Relaxed surfaces of Au2Al (I4/mmm)

Miller indices refer to the conventional cell with roughly a = 3.3 Å, c = 8.8 Å. A slab's termination, or an adsorbate's site, needn't be the most stable one. Unless it was free, the lattice is the bulk crystal's, which may come from another functional.

A (110) slab (7 Al and 14 Au atoms), relaxed in r2SCAN with the first 9 atoms held:
21
Lattice="4.718 0 0 -2.359 4.4147 0 0 0 28.3741" pbc="T T F"
Al 0 0 11.828
Au 2.359 1.377 11.828
Au 0 3.038 11.828
Al 2.359 0 14.187
Au 0 1.377 14.187
Au 2.359 3.038 14.187
Al 0 0 16.546
Au 2.359 1.377 16.546
Au 0 3.038 16.546
Au 2.359 1.389 7.029
Au 0 3.026 7.029
Al 0 0 7.112
Al 2.359 0 9.432
Au 0 1.381 9.476
Au 2.359 3.034 9.476
Al 2.359 0 18.943
Au 0 1.381 18.898
Au 2.359 3.034 18.898
Al 0 0 21.262
Au 2.359 1.389 21.345
Au 0 3.026 21.345

A (211) slab (20 Al and 40 Au atoms), relaxed in r2SCAN with the first 26 atoms held:
60
Lattice="6.8786 0 0 -2.4306 9.7113 0 0 0 28.9312" pbc="T T F"
Al 4.045 4.451 11.523
Al 2.83 9.306 11.523
Au 5.995 2.177 12.03
Au 4.78 7.032 12.03
Au 0.884 0.116 12.488
Au -0.332 4.971 12.488
Al 1.618 2.697 12.994
Al 0.403 7.553 12.994
Au 3.568 0.423 13.501
Au 2.353 5.279 13.501
Au 4.12 3.218 13.959
Au 2.904 8.073 13.959
Al 6.07 0.944 14.466
Al 4.854 5.799 14.466
Au -0.074 3.525 14.972
Au -1.29 8.381 14.972
Au 1.693 1.464 15.431
Au 0.477 6.32 15.431
Al 2.427 4.046 15.937
Al 1.212 8.901 15.937
Au 4.377 1.772 16.443
Au 3.162 6.627 16.443
Au 4.929 4.566 16.902
Au 3.713 9.422 16.902
Al 0 2.292 17.408
Al -1.215 7.148 17.408
Al 0.706 0.095 7.538
Au 3.198 0.503 7.626
Au -0.465 7.614 7.622
Au 1.267 2.603 7.931
Au 1.234 5.513 8.206
Al 1.92 8.022 8.538
Al 3.69 2.957 8.565
Au 5.594 1.059 8.826
Au 3.919 5.52 8.934
Au -0.881 3.794 9.441
Au 4.283 8.27 9.452
Al -0.567 6.308 9.95
Al 0.942 1.333 10.227
Au 0.196 8.824 10.505
Au 1.675 3.895 10.65
Au 3.475 1.777 10.94
Au 2.03 6.778 11.034
Au -0.416 9.676 17.897
Au 0.57 4.966 17.991
Au 2.37 2.848 18.281
Au 1.419 7.63 18.426
Al 3.103 5.41 18.704
Al 4.612 0.434 18.981
Au 4.926 2.949 19.491
Au 4.21 8.184 19.479
Au 0.126 1.223 19.997
Au 5.33 5.684 20.105
Al 0.355 3.786 20.367
Al -0.305 8.432 20.394
Au 2.811 1.23 20.725
Au 2.779 4.14 21.001
Au 0.847 6.24 21.306
Au 2.08 8.84 21.309
Al 3.339 6.648 21.393

A (213) slab (20 Al and 40 Au atoms), relaxed in r2SCAN with the first 18 atoms held:
60
Lattice="8.3411 0 0 -3.668 8.8533 0 0 0 27.6134" pbc="T T F"
Au 3.274 0.67 12.433
Au 5.611 5.097 12.433
Au 0.394 0.534 12.519
Al 6.005 0.602 12.476
Al 0 5.029 12.476
Au 2.73 4.96 12.519
Au 6.733 2.847 13.85
Al 4.003 2.916 13.807
Au 1.273 2.984 13.764
Al -2.002 7.342 13.807
Au 0.729 7.274 13.85
Au 3.609 7.41 13.764
Al 8.006 0.803 15.137
Au 5.276 0.871 15.095
Al 2.002 5.229 15.137
Au -0.729 5.297 15.095
Au 2.395 0.735 15.18
Au 4.732 5.161 15.18
Au 1.731 5.01 7.388
Au -1.194 4.98 7.543
Al 4.357 4.721 7.556
Au 5.347 7.05 7.986
Au 5.745 2.646 8.197
Al 0.224 2.921 8.346
Al 2.732 7.134 8.257
Au 0.173 7.259 8.317
Au 2.88 2.727 8.527
Au 7.501 0.57 8.58
Al 4.633 0.63 9.313
Au 1.971 0.298 9.366
Al 6.378 4.712 9.969
Au 3.845 5.404 10.076
Au 0.932 4.773 10.173
Al 4.574 7.83 10.534
Au 1.882 7.525 10.889
Au -0.785 2.588 10.967
Al 1.908 2.438 11.068
Au 4.664 2.688 11.092
Au -1.152 7.006 11.125
Au 3.154 3.252 16.488
Au -2.662 7.57 16.521
Al 0.094 7.82 16.545
Au 2.787 7.67 16.646
Au 0.12 2.733 16.725
Al 5.769 2.428 17.08
Au 1.069 5.485 17.441
Au -1.843 4.854 17.537
Al 3.964 5.546 17.645
Au 3.699 1.106 18.248
Al 1.037 0.775 18.3
Au 6.51 0.835 19.033
Au -0.878 7.531 19.086
Au 1.828 2.999 19.297
Al 1.778 7.337 19.268
Al -0.731 3.124 19.357
Au 4.598 7.612 19.416
Au 4.996 3.208 19.628
Au 3.195 5.278 20.07
Al 5.985 5.537 20.057
Au 0.271 5.248 20.226
